Relaxed structures: Fm-3m Pt(111) on F-43m TiNiSn(110)

11 cells of Pt(111) on 3 of TiNiSn(110), with [2-31] along [1-1-2]; the film is strained by +3.2% and −3.2% in the plane and +0.1% along its normal. The learned potential PET-MAD placed the film on the substrate, for up to three pairs of terminations. DFT then relaxed up to 6 Å on each side of the interface, with the rest of the substrate held and the rest of the film rigid, and the same atoms of each slab alone.

The interface (Ni33Pt66Sn33Ti33), relaxed in r2SCAN+rVV10:
165
Lattice="4.1671 5.8931 0 -8.3341 5.8931 0 0 0 48" pbc="T T F"
Sn 0.001 2.871 6.761
Sn -4.166 8.764 6.761
Sn 0.001 8.764 6.761
Ni -2.083 4.353 7.036
Ni 2.085 4.353 7.036
Ti -4.166 5.792 7.049
Ti 0.001 5.792 7.049
Ni -2.083 10.246 7.036
Ti -4.166 11.685 7.049
Ni 0 1.463 8.984
Ti -2.081 2.945 8.953
Sn -6.25 5.905 9.024
Sn -2.083 5.905 9.024
Sn 2.084 5.905 9.024
Ni -4.167 7.356 8.984
Ni 0 7.356 8.984
Ti -6.248 8.838 8.953
Ti -2.081 8.838 8.953
Ti 0.001 0.003 11.082
Sn -4.167 2.948 11.06
Sn 0 2.948 11.06
Ni -2.083 4.418 11.079
Ni 2.084 4.418 11.079
Ti -4.166 5.896 11.082
Ti 0.001 5.896 11.082
Sn -4.167 8.841 11.06
Ni -2.083 10.311 11.079
Ni 0 1.473 13.145
Ti -2.083 2.947 13.145
Ti 2.084 2.947 13.145
Sn -6.251 5.893 13.145
Sn -2.083 5.893 13.145
Sn 2.083 5.893 13.145
Ni -4.167 7.366 13.145
Ni 0 7.366 13.145
Ti -2.083 8.84 13.145
Ti 0 0 15.229
Sn -4.167 2.947 15.229
Sn 0 2.947 15.229
Ni -6.251 4.42 15.229
Ni -2.084 4.42 15.229
Ni 2.083 4.42 15.229
Ti -4.167 5.893 15.229
Ti 0 5.893 15.229
Sn -4.167 8.84 15.229
Ni 0 1.473 17.312
Ti -2.083 2.947 17.312
Ti 2.084 2.947 17.312
Sn -6.251 5.893 17.312
Sn -2.083 5.893 17.312
Sn 2.083 5.893 17.312
Ni -4.167 7.366 17.312
Ni 0 7.366 17.312
Ti -2.083 8.84 17.312
Ti 0 0 19.396
Sn -4.167 2.947 19.396
Sn 0 2.947 19.396
Ni -6.251 4.42 19.396
Ni -2.084 4.42 19.396
Ni 2.083 4.42 19.396
Ti -4.167 5.893 19.396
Ti 0 5.893 19.396
Sn -4.167 8.84 19.396
Ni 0 1.473 21.479
Ti -2.083 2.947 21.479
Ti 2.084 2.947 21.479
Sn -6.251 5.893 21.479
Sn -2.083 5.893 21.479
Sn 2.083 5.893 21.479
Ni -4.167 7.366 21.479
Ni 0 7.366 21.479
Ti -2.083 8.84 21.479
Sn -0.007 2.954 23.546
Ni 2.089 4.412 23.534
Sn -4.149 8.841 23.546
Sn -4.162 2.948 23.555
Ni -6.239 4.427 23.577
Ni -2.085 4.429 23.582
Ti -8.319 5.896 23.553
Ti -4.16 5.897 23.584
Ti -0.015 5.896 23.563
Ni -0.003 1.464 25.601
Ti -2.097 2.938 25.647
Sn 2.081 5.902 25.579
Ni -4.133 7.367 25.64
Ti -6.223 8.838 25.576
Ti -2.067 8.848 25.625
Sn -6.243 5.901 25.679
Sn -2.067 5.865 25.706
Ni -0.005 7.378 25.651
Sn 0.075 2.945 27.609
Ni 2.112 4.396 27.573
Sn -4.148 8.918 27.637
Sn -0.041 8.833 27.715
Ni -2.051 4.345 27.797
Ni -6.251 4.568 27.813
Ti 0.079 5.872 27.783
Ti 4.068 5.949 27.784
Ti -4.116 5.981 27.866
Pt 1.961 5.843 29.679
Pt -5.729 6.364 29.728
Pt 0.026 1.533 29.849
Pt -2.572 2.612 29.835
Pt -0.754 6.94 29.82
Pt -6.041 9.042 29.818
Pt -0.346 4.295 29.884
Pt -3.391 7.884 29.892
Pt -3.72 10.6 29.927
Pt -3.001 5.262 29.962
Pt -1.134 9.586 30.017
Pt 1.246 4.373 32.136
Pt 0.919 7.059 32.12
Pt -6.697 7.589 32.132
Pt -1.018 2.772 32.181
Pt -3.659 3.829 32.225
Pt -6.345 4.917 32.235
Pt -1.358 5.474 32.198
Pt 3.514 5.98 32.156
Pt -4.076 6.501 32.214
Pt -1.805 8.122 32.23
Pt -4.462 9.184 32.189
Pt -1.691 1.31 34.426
Pt 0.575 2.926 34.43
Pt -2.061 3.99 34.447
Pt 2.839 4.528 34.424
Pt 0.225 5.602 34.418
Pt -7.391 6.146 34.431
Pt -2.449 6.664 34.444
Pt -5.129 7.736 34.441
Pt -0.173 8.264 34.443
Pt -4.729 5.052 34.458
Pt -2.861 9.349 34.465
Pt -0.071 1.468 36.676
Pt -2.723 2.539 36.676
Pt -0.45 4.146 36.676
Pt -3.102 5.218 36.676
Pt 1.823 5.754 36.676
Pt -5.754 6.289 36.676
Pt -0.829 6.825 36.676
Pt -3.481 7.897 36.676
Pt -6.133 8.968 36.676
Pt -1.208 9.504 36.676
Pt -3.86 10.575 36.676
Pt -1.096 2.698 38.922
Pt -3.748 3.77 38.922
Pt 1.177 4.306 38.922
Pt -6.4 4.841 38.922
Pt -1.475 5.377 38.922
Pt 3.45 5.913 38.922
Pt -4.127 6.449 38.922
Pt 0.798 6.984 38.922
Pt -6.779 7.52 38.922
Pt -1.854 8.056 38.922
Pt -4.506 9.127 38.922
Pt -1.736 1.251 41.209
Pt 0.537 2.858 41.209
Pt -2.114 3.929 41.209
Pt 2.81 4.465 41.209
Pt -4.766 5.001 41.209
Pt 0.158 5.536 41.209
Pt -7.418 6.072 41.209
Pt -2.493 6.608 41.209
Pt -5.145 7.679 41.209
Pt -0.22 8.215 41.209
Pt -2.872 9.287 41.209

The strained slab of Fm-3m Pt(111) alone (Pt66), relaxed in r2SCAN+rVV10:
66
Lattice="4.1671 5.8931 0 -8.3341 5.8931 0 0 0 25.6" pbc="T T F"
Pt 0.027 1.554 7.205
Pt -2.623 2.626 7.205
Pt -0.35 4.233 7.205
Pt -3.003 5.304 7.206
Pt 1.922 5.84 7.205
Pt -5.654 6.376 7.205
Pt -0.729 6.912 7.205
Pt -3.382 7.983 7.205
Pt -6.034 9.055 7.205
Pt -1.109 9.59 7.205
Pt -3.76 10.662 7.205
Pt -1.006 2.757 9.473
Pt -3.658 3.829 9.473
Pt 1.267 4.364 9.473
Pt -6.31 4.9 9.473
Pt -1.385 5.436 9.472
Pt 3.54 5.972 9.473
Pt -4.037 6.507 9.473
Pt 0.888 7.043 9.473
Pt -6.689 7.579 9.473
Pt -1.764 8.114 9.473
Pt -4.416 9.186 9.472
Pt -1.664 1.297 11.697
Pt 0.609 2.904 11.697
Pt -2.042 3.975 11.696
Pt 2.882 4.511 11.697
Pt -4.694 5.047 11.697
Pt 0.23 5.583 11.697
Pt -7.346 6.118 11.697
Pt -2.421 6.654 11.697
Pt -5.073 7.726 11.697
Pt -0.148 8.261 11.696
Pt -2.8 9.333 11.697
Pt -0.048 1.447 13.921
Pt -2.699 2.519 13.921
Pt -0.426 4.126 13.921
Pt -3.078 5.197 13.921
Pt 1.847 5.733 13.921
Pt -5.73 6.269 13.921
Pt -0.805 6.805 13.921
Pt -3.457 7.876 13.921
Pt -6.109 8.948 13.921
Pt -1.184 9.483 13.921
Pt -3.836 10.555 13.921
Pt -1.072 2.678 16.168
Pt -3.724 3.749 16.168
Pt 1.201 4.285 16.168
Pt -6.376 4.821 16.168
Pt -1.451 5.357 16.168
Pt 3.474 5.892 16.168
Pt -4.103 6.428 16.168
Pt 0.822 6.964 16.168
Pt -6.755 7.5 16.168
Pt -1.83 8.035 16.168
Pt -4.482 9.107 16.168
Pt -1.712 1.23 18.454
Pt 0.561 2.837 18.454
Pt -2.091 3.909 18.454
Pt 2.834 4.445 18.454
Pt -4.743 4.98 18.454
Pt 0.182 5.516 18.454
Pt -7.394 6.052 18.454
Pt -2.47 6.588 18.454
Pt -5.121 7.659 18.454
Pt -0.197 8.195 18.454
Pt -2.848 9.266 18.454
